Relaxed structures from a DFT study of an N vacancy near the interface of Al2O3 on GaN(0001)

They can include metastable forms and reference structures, such as a clean host or a free molecule. Learned potentials proposed many of the starting structures, and made any amorphous part.

A periodic cell (Al52Ga75H4N74O79, charge -1), relaxed in r2SCAN:
284
Lattice="11.4785 0 0 -0.4415 11.47 0 -0.3313 -0.3754 23.6772" pbc="T T T"
N 7.894 5.5 0.027
N 0.817 10.085 0.046
N 8.771 2.468 0.115
N 2.538 4.026 0.1
N 10.995 4.796 0.15
N 4.794 6.258 0.122
N 6.996 8.563 0.139
N 3.941 9.407 0.149
N 6.569 0.196 0.225
N 0.361 1.689 0.213
N 1.724 7.074 0.232
N 10.085 7.835 0.301
N 9.184 10.896 0.289
Ga 5.178 1.495 0.682
Ga 2.177 2.215 0.734
Ga 7.377 3.745 0.68
Ga 3.54 7.596 0.743
Ga 2.566 10.639 0.748
Ga 10.504 3.017 0.792
Ga 4.332 4.482 0.752
Ga 9.603 6.008 0.818
Ga 6.586 6.756 0.759
Ga 5.703 9.846 0.811
Ga 10.996 11.333 0.824
Ga 8.329 0.742 0.86
Ga 1.26 5.284 0.857
Ga 0.391 8.346 0.872
Ga 8.717 9.086 0.892
N 3.579 7.614 2.629
N 5.193 1.451 2.667
N 2.121 2.235 2.701
N 10.526 2.981 2.736
N 7.405 3.73 2.676
N 4.314 4.501 2.709
N 6.58 6.792 2.71
N 5.7 9.884 2.74
N 2.549 10.636 2.707
N 8.315 0.702 2.782
N 1.263 5.342 2.8
N 9.632 6.011 2.757
N 0.416 8.295 2.806
N 8.759 9.09 2.808
N 10.983 11.362 2.765
Ga 5.639 3.227 3.339
Ga 4.807 6.287 3.323
Ga 3.916 9.388 3.335
Ga 6.529 0.204 3.371
Ga 3.432 0.95 3.355
Ga 0.366 1.694 3.382
Ga 8.743 2.495 3.383
Ga 2.543 4.027 3.409
Ga 10.974 4.768 3.415
Ga 7.861 5.499 3.367
Ga 10.097 7.793 3.406
Ga 6.983 8.575 3.398
Ga 0.818 10.073 3.446
Ga 9.199 10.882 3.411
Ga 1.887 7.126 3.527
N 6.507 0.191 5.318
N 3.38 0.954 5.313
N 0.334 1.649 5.338
N 8.708 2.455 5.336
N 5.598 3.224 5.298
N 7.81 5.499 5.315
N 4.774 6.283 5.275
N 9.992 7.779 5.342
N 6.951 8.59 5.339
N 3.884 9.407 5.284
N 2.448 4.09 5.368
N 10.866 4.695 5.351
N 0.772 9.959 5.388
N 9.176 10.871 5.357
Ga 3.314 7.555 5.683
Ga 5.155 1.442 5.946
Ga 4.263 4.524 5.92
Ga 6.507 6.799 5.942
Ga 8.275 0.67 5.969
Ga 2.066 2.254 5.982
Ga 10.484 2.925 5.99
Ga 7.369 3.725 5.954
Ga 9.564 5.994 5.972
Ga 8.728 9.081 5.977
Ga 5.623 9.872 5.951
Ga 2.514 10.607 5.962
Ga -0.517 11.311 6.002
Ga 1.046 5.466 6.081
Ga 0.326 8.032 6.064
N 3.34 7.551 7.763
N 8.26 0.652 7.925
N 5.146 1.443 7.896
N 2.068 2.188 7.945
N 7.38 3.725 7.909
N 4.279 4.501 7.869
N 9.564 6.004 7.933
N 6.5 6.809 7.89
N 8.73 9.079 7.932
N 5.596 9.87 7.901
N 2.499 10.621 7.916
N -0.103 -0.109 7.958
N 10.48 2.931 7.956
N 0.294 8.31 8.021
N 1.166 5.219 8.068
Ga 4.7 6.314 8.428
Ga 8.701 2.434 8.548
Ga 5.597 3.228 8.502
Ga 2.54 3.963 8.55
Ga 6.941 8.609 8.508
Ga 3.813 9.321 8.478
Ga 6.473 0.19 8.555
Ga 3.395 0.915 8.573
Ga 0.319 1.656 8.626
Ga 10.852 4.725 8.61
Ga 7.795 5.52 8.557
Ga 1.636 7.039 8.577
Ga 10.019 7.772 8.607
Ga 0.76 10.072 8.615
Ga 9.166 10.865 8.581
N 5.601 3.246 10.437
N 4.737 6.325 10.374
N 6.954 8.664 10.445
N 3.818 9.354 10.443
N 6.446 0.247 10.509
N 3.373 0.912 10.537
N 8.708 2.439 10.492
N 2.582 3.96 10.519
N 7.773 5.527 10.527
N 9.185 10.879 10.533
N 0.315 1.624 10.63
N 10.831 4.731 10.589
N 1.671 7.02 10.576
N 10.027 7.74 10.563
N 0.774 10.015 10.588
Ga 7.362 3.711 11.047
Ga 1.196 5.202 10.992
Ga 5.587 9.914 11.042
Ga 4.35 4.563 11.054
Ga 6.466 6.868 11.052
Ga 3.455 7.58 11.082
Ga 8.737 9.103 11.096
Ga 8.242 0.655 11.182
Ga 5.104 1.521 11.178
Ga 2.096 2.2 11.191
Ga 10.446 2.912 11.15
Ga 0.309 8.228 11.244
Ga 2.515 10.596 11.19
Ga 9.495 6.009 11.285
Ga -0.539 11.261 11.297
H 8.262 0.594 12.717
O 1.1 5.015 12.837
O 6.55 7.386 12.825
O 7.302 3.364 12.879
O 4.771 4.796 12.9
O 3.858 7.506 12.888
O 9.043 8.961 12.93
O 5.293 9.994 12.865
O 4.729 1.97 12.966
O 1.821 2.43 13.033
O 10.389 2.991 13.095
O 9.001 6.129 13.15
O -0.276 10.698 13.097
O 2.538 10.83 13.082
O 0.203 7.847 13.165
Al 5.599 3.332 13.742
Al 8.106 7.667 13.652
Al 0.518 3.57 13.784
Al 5.268 8.386 13.797
Al 8.722 2.909 13.887
Al 4.013 6.064 13.916
Al 0.829 6.371 13.926
Al 4.14 10.9 13.945
Al 10.549 9.186 14.066
Al 1.117 11.131 14.283
Al 2.886 2.394 14.474
O 8.655 1.337 14.751
O -0.296 5.24 14.832
O 2.412 6.204 14.764
Al 9.334 5.746 14.92
O 6.951 8.621 14.851
O 5.546 0.468 14.999
O 4.121 3.631 14.989
O 4.236 9.424 14.977
O 5.066 6.859 15.063
O 9.65 7.632 15.109
O 3.07 0.743 15.201
O 0.423 0.785 15.157
O 6.642 2.984 15.231
O 8.968 4.024 15.186
O 0.716 9.63 15.231
O 9.439 10.246 15.216
O 1.386 3.138 15.344
Al 10.149 0.501 15.356
Al 7.027 1.178 15.585
O 7.517 5.945 15.656
Al 7.956 9.639 15.936
Al 6.489 7.32 16.123
Al 7.461 4.224 16.296
Al 4.509 0.847 16.492
Al 2.415 6.497 16.511
Al 0.642 1.973 16.613
Al -0.166 5.067 16.632
O 7.257 11.095 16.554
Al 4.354 3.977 16.722
Al 4.066 9.163 16.668
O 10.339 1.432 16.832
O 0.748 6.484 16.931
O 2.581 8.222 16.853
Al 0.981 9.124 16.89
O 9.723 5.836 16.956
Al 9.623 7.623 17.025
O 7.968 8.277 17.081
O 6.156 1.443 17.204
O 3.829 2.379 17.271
O 5.93 4.529 17.382
O 3.247 5.232 17.414
O 5.325 8.059 17.352
O 10.775 8.916 17.436
O -0.019 3.545 17.491
O 3.984 10.763 17.458
O 8.516 3.821 17.772
Al 9.589 2.468 18.014
Al 7.164 0.378 18.074
O 1.516 1.39 18.094
O 1.567 9.871 18.474
Al 9.074 5.368 18.691
O 8.512 1.199 18.751
Al 3.317 2.335 18.962
O 9.708 7.235 18.999
Al 5.085 7.69 19.072
Al 10.282 9.312 19.123
Al 1.544 -0.005 19.206
Al 5.909 4.642 19.218
O 5.92 10.809 19.249
O 2.142 3.686 19.319
O 8.693 10.135 19.343
O -0.617 11.029 19.318
Al 0.323 3.483 19.381
O 10.732 4.976 19.417
Al 2.938 5.327 19.37
O 4.662 6.022 19.432
O 3.761 8.831 19.425
Al 4.102 10.677 19.358
O 10.583 2.206 19.5
O 1.695 6.655 19.465
O 3.398 0.623 19.59
Al 1.954 8.46 19.648
Al 9.875 0.513 19.679
O 4.82 3.271 19.67
O 7.56 5.216 19.704
Al -0.179 6.674 19.808
O 6.523 8.105 19.928
Al 7.128 9.702 19.864
O 0.128 8.507 20.075
O 1.593 -0.265 21.144
O 6.761 2.1 21.341
O 0.559 3.641 21.307
O 3.063 5.133 21.292
O 3.994 10.655 21.309
O 9.341 0.636 21.412
O 5.837 4.773 21.499
O 2.059 8.672 21.462
O 3.413 2.301 21.558
Al 5.261 2.942 21.564
O 9.001 3.865 21.584
O 10.804 6.317 21.552
O 7.263 9.771 21.631
Al 3.172 0.477 21.693
Al 7.636 5.137 21.653
O 8.052 6.931 21.722
O 4.853 7.657 21.723
O 10.046 9.27 21.738
Al 0.496 9.603 21.78
Al 8.375 2.144 21.908
Al 2.249 3.657 21.895
Al 4.508 5.901 21.946
Al 6.66 8.078 21.887
Al 10.641 4.526 21.952
Al 3.691 9.03 21.985
Al 9.66 7.53 22.155
Al 8.787 10.486 22.151
H 6.274 -0.195 22.881
H 0.013 1.287 22.869
H 1.344 6.706 22.891
N 5.281 2.874 23.644
N 3.106 0.531 23.661

A periodic cell (Al52Ga75H4N74O79, charge -1), relaxed in r2SCAN:
284
Lattice="11.4785 0 0 -0.4415 11.47 0 -0.3313 -0.3754 23.6772" pbc="T T T"
N 2.536 3.967 0.035
N 7.85 5.489 0.043
N 0.796 10.054 0.049
N 8.724 2.435 0.104
N 10.921 4.758 0.079
N 6.532 0.149 0.237
N 0.33 1.658 0.174
N 4.733 6.256 0.186
N 1.677 7.028 0.234
N 6.965 8.536 0.164
N 3.899 9.332 0.21
N 10.056 7.817 0.306
N 9.151 10.866 0.291
Ga 5.159 1.469 0.678
Ga 2.154 2.168 0.685
Ga 7.35 3.727 0.682
Ga 1.208 5.192 0.727
Ga 10.466 2.982 0.752
Ga 4.303 4.454 0.752
Ga 9.572 5.989 0.806
Ga 6.54 6.737 0.798
Ga 5.664 9.804 0.847
Ga 2.546 10.606 0.758
Ga 10.967 11.308 0.805
Ga 8.294 0.71 0.859
Ga 3.446 7.542 0.869
Ga 0.361 8.314 0.878
Ga 8.691 9.059 0.911
N 2.112 2.154 2.647
N 1.188 5.126 2.617
N 5.188 1.438 2.664
N 10.479 2.926 2.696
N 7.392 3.726 2.675
N 4.301 4.486 2.708
N 2.548 10.606 2.711
N 10.958 11.342 2.739
N 8.283 0.67 2.78
N 9.602 6.009 2.751
N 6.502 6.782 2.755
N 3.368 7.53 2.807
N 0.398 8.27 2.816
N 8.74 9.065 2.832
N 5.645 9.835 2.776
Ga 3.435 0.919 3.345
Ga 0.351 1.674 3.348
Ga 5.633 3.219 3.338
Ga 2.541 3.932 3.321
Ga 10.917 4.707 3.348
Ga 6.501 0.173 3.378
Ga 8.714 2.468 3.372
Ga 7.83 5.503 3.372
Ga 4.718 6.28 3.405
Ga 10.102 7.786 3.435
Ga 6.964 8.559 3.428
Ga 3.856 9.329 3.397
Ga 0.809 10.08 3.418
Ga 9.184 10.869 3.409
Ga 1.615 6.83 3.527
N 6.53 0.213 5.323
N 3.44 0.975 5.3
N 0.342 1.713 5.304
N 8.731 2.481 5.326
N 5.643 3.27 5.295
N 2.552 3.958 5.278
N 10.894 4.732 5.3
N 7.83 5.562 5.322
N 3.914 9.437 5.331
N 0.803 10.194 5.344
N 4.645 6.379 5.355
N 10.21 7.827 5.382
N 7.009 8.603 5.367
N 9.192 10.891 5.355
Ga 1.237 5.37 5.699
Ga 5.195 1.485 5.945
Ga 7.41 3.77 5.948
Ga 4.288 4.549 5.915
Ga -0.084 -0.058 5.993
Ga 8.296 0.695 5.965
Ga 2.099 2.219 5.963
Ga 10.506 2.976 5.967
Ga 9.632 6.058 5.953
Ga 6.473 6.83 5.958
Ga 3.202 7.738 6.03
Ga 8.821 9.084 5.984
Ga 5.668 9.895 5.968
Ga 2.568 10.679 5.976
Ga 0.628 8.366 6.058
N 1.233 5.338 7.826
N 8.306 0.697 7.922
N 5.184 1.481 7.896
N 2.097 2.235 7.927
N 10.527 2.982 7.931
N 7.418 3.765 7.9
N 4.319 4.542 7.863
N 9.612 6.052 7.908
N 6.548 6.839 7.903
N 8.775 9.116 7.935
N 5.648 9.915 7.92
N 2.544 10.668 7.935
N -0.068 -0.062 7.955
N 3.456 7.618 7.984
N 0.345 8.363 8.019
Ga 8.747 2.486 8.533
Ga 5.634 3.267 8.496
Ga 2.553 4.04 8.477
Ga 10.943 4.794 8.511
Ga 7.854 5.554 8.544
Ga 4.776 6.328 8.49
Ga 6.988 8.641 8.514
Ga 6.523 0.235 8.556
Ga 3.428 0.973 8.579
Ga 0.354 1.702 8.619
Ga 1.686 7.091 8.575
Ga 10.075 7.815 8.587
Ga 3.879 9.409 8.562
Ga 0.801 10.128 8.634
Ga 9.205 10.904 8.58
N 5.633 3.28 10.429
N 4.793 6.34 10.422
N 6.497 0.278 10.509
N 3.403 0.959 10.54
N 8.743 2.484 10.474
N 2.594 4.01 10.466
N 10.89 4.772 10.515
N 7.824 5.554 10.514
N 6.998 8.689 10.453
N 3.864 9.415 10.506
N 9.224 10.912 10.534
N 0.348 1.664 10.622
N 1.705 7.053 10.575
N 10.072 7.776 10.552
N 0.812 10.057 10.602
Ga 7.393 3.746 11.044
Ga 1.227 5.243 10.992
Ga 10.482 2.965 11.116
Ga 4.37 4.581 11.053
Ga 6.522 6.888 11.063
Ga 3.5 7.613 11.078
Ga 8.781 9.132 11.094
Ga 5.648 9.949 11.063
Ga 8.29 0.701 11.171
Ga 5.152 1.548 11.165
Ga 2.124 2.252 11.181
Ga 0.346 8.264 11.246
Ga 2.547 10.649 11.219
Ga -0.063 -0.167 11.305
Ga 9.547 6.037 11.255
H 8.33 0.665 12.706
O 1.089 5.045 12.825
O 6.597 7.389 12.836
O 4.801 1.944 12.947
O 7.313 3.392 12.874
O 4.75 4.782 12.915
O 3.893 7.529 12.887
O 9.079 8.985 12.93
O 5.37 10.009 12.886
O 1.842 2.479 13.031
O 10.393 3.021 13.067
O 9.045 6.14 13.129
O -0.245 10.732 13.106
O 2.571 10.858 13.111
O 0.227 7.878 13.171
Al 5.599 3.322 13.74
Al 8.156 7.682 13.657
Al 0.507 3.603 13.776
Al 5.313 8.387 13.8
Al 8.727 2.906 13.87
Al 4.025 6.084 13.906
Al 0.832 6.393 13.928
Al 4.189 10.891 13.931
Al 10.578 9.222 14.066
Al 1.138 11.159 14.318
Al 2.837 2.417 14.52
O 8.643 1.338 14.751
O -0.291 5.245 14.823
O 2.424 6.207 14.75
Al 9.34 5.736 14.905
O 6.973 8.62 14.856
O 5.516 0.479 15.019
O 4.116 3.596 15.004
O 4.264 9.421 14.97
O 5.085 6.857 15.059
O 9.644 7.624 15.106
O 0.408 0.802 15.172
O 3.018 0.775 15.244
O 6.642 2.981 15.226
O 8.973 4.017 15.177
O 0.716 9.645 15.243
O 9.445 10.254 15.228
O 1.349 3.162 15.35
Al 10.138 0.513 15.365
Al 7.011 1.181 15.589
O 7.529 5.94 15.659
Al 7.963 9.64 15.946
Al 6.503 7.318 16.123
Al 7.458 4.22 16.285
Al 4.479 0.848 16.506
Al 2.421 6.496 16.499
Al 0.622 1.982 16.633
Al -0.153 5.069 16.625
O 7.241 11.09 16.553
Al 4.336 3.961 16.731
Al 4.074 9.158 16.657
O 10.313 1.458 16.836
O 2.589 8.219 16.836
O 0.745 6.508 16.893
Al 0.976 9.098 16.892
O 9.732 5.82 16.965
Al 9.62 7.606 17.019
O 7.971 8.272 17.087
O 6.139 1.441 17.211
O 3.808 2.372 17.308
O 5.331 8.055 17.348
O 5.917 4.522 17.368
O 3.218 5.215 17.41
O 10.766 8.898 17.439
O 0.011 3.566 17.509
O 3.973 10.751 17.457
O 8.495 3.815 17.773
Al 9.533 2.444 18.034
Al 7.129 0.355 18.075
O 1.479 1.381 18.117
O 1.552 9.847 18.479
Al 9.056 5.357 18.698
O 8.479 1.17 18.762
Al 3.335 2.322 19.012
O 9.695 7.219 19.004
Al 5.071 7.67 19.062
Al 10.262 9.29 19.125
Al 1.523 -0.028 19.206
Al 5.893 4.64 19.197
O 5.897 10.78 19.251
O -0.64 11.009 19.317
Al 0.31 3.453 19.374
O 2.143 3.668 19.359
Al 2.924 5.32 19.373
O 4.645 6.005 19.407
O 3.738 8.797 19.412
O 8.671 10.11 19.354
Al 4.081 10.634 19.359
O 10.548 2.19 19.497
O 10.695 4.947 19.459
O 1.665 6.633 19.458
O 3.39 0.586 19.592
Al 9.851 0.488 19.683
O 4.827 3.268 19.677
O 7.529 5.213 19.704
Al 1.937 8.438 19.657
Al -0.203 6.658 19.822
O 6.493 8.083 19.942
Al 7.105 9.676 19.874
O 0.111 8.493 20.084
O 1.577 -0.299 21.14
O 6.717 2.053 21.335
O 0.528 3.606 21.293
O 3.047 5.128 21.296
O 3.971 10.594 21.325
O 9.312 0.612 21.413
O 3.406 2.263 21.515
O 5.798 4.768 21.539
O 2.039 8.632 21.476
Al 5.242 2.929 21.569
O 8.934 3.837 21.56
O 10.775 6.306 21.555
O 7.234 9.747 21.642
Al 3.164 0.433 21.682
Al 7.593 5.127 21.665
O 8.023 6.914 21.734
O 4.827 7.628 21.749
O 10.021 9.25 21.743
Al 2.234 3.623 21.835
Al 0.474 9.573 21.782
Al 8.328 2.113 21.899
Al 10.585 4.498 21.883
Al 6.629 8.057 21.906
Al 4.468 5.886 22.008
Al 3.659 8.982 22.037
Al 9.632 7.514 22.162
Al 8.758 10.462 22.155
H -0.024 1.254 22.83
H 6.238 -0.259 22.894
H 1.357 6.725 22.894
N 3.096 0.486 23.642
N 5.255 2.851 23.643

A periodic cell (Al52Ga75H4N74O79, net moment 1 μB), relaxed in r2SCAN:
284
Lattice="11.4785 0 0 -0.4415 11.47 0 -0.3313 -0.3754 23.6772" pbc="T T T"
N 7.854 5.495 0.044
N 0.795 10.068 0.049
N 8.73 2.447 0.107
N 2.529 3.988 0.059
N 10.936 4.773 0.104
N 6.535 0.161 0.235
N 0.333 1.673 0.182
N 4.739 6.262 0.183
N 1.68 7.045 0.248
N 6.965 8.546 0.16
N 3.901 9.347 0.204
N 10.052 7.826 0.306
N 9.152 10.879 0.289
Ga 5.159 1.478 0.672
Ga 2.156 2.181 0.689
Ga 7.351 3.733 0.676
Ga 4.308 4.46 0.75
Ga 2.546 10.619 0.749
Ga 10.469 2.995 0.757
Ga 1.215 5.217 0.76
Ga 9.571 5.997 0.804
Ga 6.547 6.745 0.785
Ga 3.462 7.558 0.843
Ga 5.668 9.817 0.835
Ga 10.966 11.323 0.799
Ga 8.296 0.722 0.852
Ga 0.353 8.335 0.857
Ga 8.687 9.073 0.898
N 5.187 1.441 2.663
N 2.111 2.18 2.658
N 10.491 2.949 2.707
N 7.394 3.729 2.675
N 4.304 4.489 2.712
N 1.206 5.194 2.686
N 6.513 6.786 2.746
N 2.544 10.617 2.709
N 10.957 11.357 2.739
N 8.285 0.681 2.779
N 9.605 6.013 2.754
N 3.396 7.546 2.793
N 0.382 8.294 2.807
N 8.734 9.078 2.823
N 5.646 9.845 2.77
Ga 3.435 0.931 3.341
Ga 5.638 3.217 3.332
Ga 2.548 3.951 3.336
Ga 6.505 0.181 3.37
Ga 0.352 1.686 3.35
Ga 8.719 2.477 3.369
Ga 10.923 4.726 3.364
Ga 7.832 5.501 3.364
Ga 4.741 6.275 3.379
Ga 10.078 7.793 3.411
Ga 6.961 8.565 3.415
Ga 3.863 9.349 3.379
Ga 0.805 10.101 3.406
Ga 9.182 10.878 3.402
Ga 1.645 6.931 3.46
N 6.522 0.198 5.319
N 3.431 0.961 5.3
N 0.346 1.703 5.309
N 8.737 2.479 5.325
N 5.643 3.251 5.293
N 2.545 3.98 5.295
N 10.92 4.748 5.317
N 7.834 5.544 5.317
N 4.684 6.343 5.334
N 3.884 9.397 5.324
N 0.799 10.147 5.343
N 9.19 10.887 5.349
N 10.155 7.816 5.363
N 6.992 8.596 5.357
Ga 5.192 1.469 5.947
Ga 4.304 4.525 5.922
Ga 1.229 5.313 5.851
Ga 11.391 -0.07 5.994
Ga 8.292 0.69 5.964
Ga 2.099 2.211 5.97
Ga 10.508 2.968 5.974
Ga 7.408 3.755 5.951
Ga 9.616 6.042 5.962
Ga 6.498 6.817 5.956
Ga 3.314 7.653 5.986
Ga 0.483 8.347 6.024
Ga 8.787 9.091 5.981
Ga 5.654 9.883 5.964
Ga 2.558 10.661 5.977
N 8.299 0.683 7.917
N 5.179 1.467 7.894
N 2.096 2.22 7.929
N 10.524 2.968 7.934
N 7.416 3.753 7.9
N 4.317 4.527 7.864
N 1.225 5.306 7.873
N 9.607 6.037 7.911
N 6.541 6.828 7.897
N 3.432 7.594 7.933
N 8.771 9.103 7.928
N 5.638 9.898 7.911
N 2.538 10.651 7.927
N -0.071 -0.08 7.95
N 0.349 8.335 7.975
Ga 8.741 2.469 8.539
Ga 5.635 3.25 8.502
Ga 2.564 4.01 8.508
Ga 10.92 4.772 8.544
Ga 4.772 6.313 8.488
Ga 6.982 8.63 8.516
Ga 6.516 0.22 8.557
Ga 3.426 0.955 8.583
Ga 0.351 1.686 8.626
Ga 7.845 5.541 8.553
Ga 1.68 7.074 8.585
Ga 10.067 7.8 8.588
Ga 3.87 9.39 8.55
Ga 0.798 10.109 8.625
Ga 9.199 10.893 8.582
N 5.631 3.268 10.43
N 4.785 6.334 10.412
N 6.993 8.679 10.449
N 6.49 0.266 10.505
N 3.4 0.944 10.538
N 8.742 2.469 10.476
N 2.595 3.996 10.478
N 10.884 4.76 10.529
N 7.818 5.546 10.516
N 10.072 7.766 10.543
N 3.857 9.395 10.489
N 9.221 10.901 10.529
N 0.346 1.65 10.622
N 1.7 7.042 10.566
N 0.806 10.037 10.587
Ga 7.393 3.734 11.048
Ga 1.225 5.23 11.001
Ga 10.479 2.947 11.13
Ga 4.373 4.571 11.06
Ga 6.516 6.881 11.068
Ga 3.495 7.602 11.085
Ga 8.777 9.123 11.095
Ga 5.64 9.938 11.063
Ga 8.284 0.686 11.176
Ga 5.147 1.536 11.169
Ga 2.123 2.234 11.19
Ga 2.542 10.631 11.213
Ga 9.541 6.03 11.266
Ga 0.342 8.252 11.254
Ga -0.508 11.288 11.304
H 8.318 0.637 12.71
O 1.097 5.041 12.83
O 6.591 7.391 12.834
O 4.788 1.947 12.947
O 7.316 3.38 12.873
O 4.764 4.785 12.909
O 3.887 7.521 12.888
O 9.079 8.975 12.925
O 5.348 10.007 12.88
O 1.84 2.471 13.031
O 10.396 3.017 13.071
O 9.041 6.138 13.13
O -0.245 10.722 13.1
O 2.563 10.846 13.097
O 0.228 7.867 13.164
Al 5.603 3.32 13.742
Al 8.149 7.679 13.661
Al 0.512 3.599 13.785
Al 5.304 8.39 13.805
Al 8.729 2.908 13.879
Al 4.029 6.077 13.912
Al 0.838 6.389 13.935
Al 4.175 10.9 13.937
Al 10.575 9.214 14.071
Al 1.137 11.148 14.313
Al 2.849 2.408 14.512
O 8.654 1.337 14.751
O -0.286 5.24 14.826
O 2.429 6.204 14.754
Al 9.343 5.738 14.909
O 6.97 8.625 14.854
O 5.533 0.478 15.013
O 4.12 3.604 14.995
O 4.258 9.427 14.972
O 5.085 6.862 15.06
O 9.648 7.627 15.102
O 0.42 0.791 15.18
O 3.041 0.757 15.222
O 6.649 2.983 15.224
O 8.976 4.021 15.18
O 0.714 9.631 15.236
O 9.445 10.253 15.222
O 1.362 3.152 15.349
Al 10.146 0.511 15.37
Al 7.023 1.181 15.59
O 7.531 5.946 15.653
Al 7.963 9.645 15.944
Al 6.503 7.323 16.125
Al 7.46 4.226 16.285
Al 4.496 0.848 16.5
Al 2.426 6.501 16.502
Al 0.63 1.988 16.635
Al -0.151 5.08 16.631
O 7.251 11.097 16.558
Al 4.338 3.967 16.724
Al 4.076 9.165 16.661
O 10.324 1.463 16.838
O 2.595 8.223 16.843
O 0.745 6.526 16.884
Al 0.976 9.09 16.89
O 9.734 5.827 16.964
Al 9.62 7.613 17.02
O 7.971 8.276 17.085
O 6.146 1.447 17.209
O 3.811 2.373 17.286
O 5.332 8.06 17.35
O 5.918 4.529 17.364
O 3.219 5.217 17.411
O 10.765 8.905 17.438
O 0.017 3.574 17.509
O 3.978 10.759 17.46
O 8.499 3.823 17.773
Al 9.54 2.454 18.032
Al 7.136 0.364 18.078
O 1.504 1.396 18.123
O 1.553 9.851 18.476
Al 9.056 5.363 18.699
O 8.485 1.18 18.762
Al 3.302 2.319 18.977
O 9.694 7.224 19.007
Al 5.071 7.677 19.063
Al 10.266 9.303 19.12
Al 1.528 -0.024 19.206
Al 5.888 4.64 19.192
O 5.901 10.791 19.255
O -0.635 11.021 19.31
Al 0.308 3.468 19.38
O 2.137 3.677 19.361
Al 2.924 5.324 19.375
O 4.644 6.011 19.415
O 3.742 8.808 19.423
O 8.677 10.119 19.363
Al 4.087 10.647 19.362
O 10.554 2.2 19.498
O 10.697 4.957 19.461
O 1.665 6.641 19.458
O 3.391 0.597 19.601
Al 9.857 0.499 19.684
O 4.81 3.272 19.67
O 7.527 5.212 19.706
Al 1.939 8.445 19.655
Al -0.202 6.667 19.824
O 6.494 8.091 19.944
Al 7.108 9.685 19.873
O 0.111 8.503 20.085
O 1.577 -0.291 21.142
O 6.721 2.071 21.34
O 0.529 3.615 21.306
O 3.041 5.138 21.304
O 3.974 10.609 21.33
O 9.318 0.625 21.416
O 3.404 2.277 21.541
O 5.798 4.77 21.54
O 2.038 8.639 21.478
Al 5.235 2.936 21.554
O 8.945 3.849 21.573
O 10.781 6.316 21.563
O 7.236 9.755 21.643
Al 3.164 0.447 21.677
Al 7.594 5.13 21.653
O 8.022 6.918 21.735
O 10.024 9.258 21.75
Al 2.233 3.635 21.849
O 4.828 7.636 21.753
Al 0.473 9.581 21.773
Al 8.334 2.125 21.898
Al 10.594 4.511 21.899
Al 6.629 8.064 21.897
Al 4.47 5.893 21.998
Al 3.661 8.993 22.025
Al 8.76 10.472 22.148
Al 9.63 7.522 22.156
H -0.021 1.273 22.837
H 6.239 -0.246 22.891
H 1.352 6.72 22.906
N 3.094 0.499 23.648
N 5.257 2.859 23.649
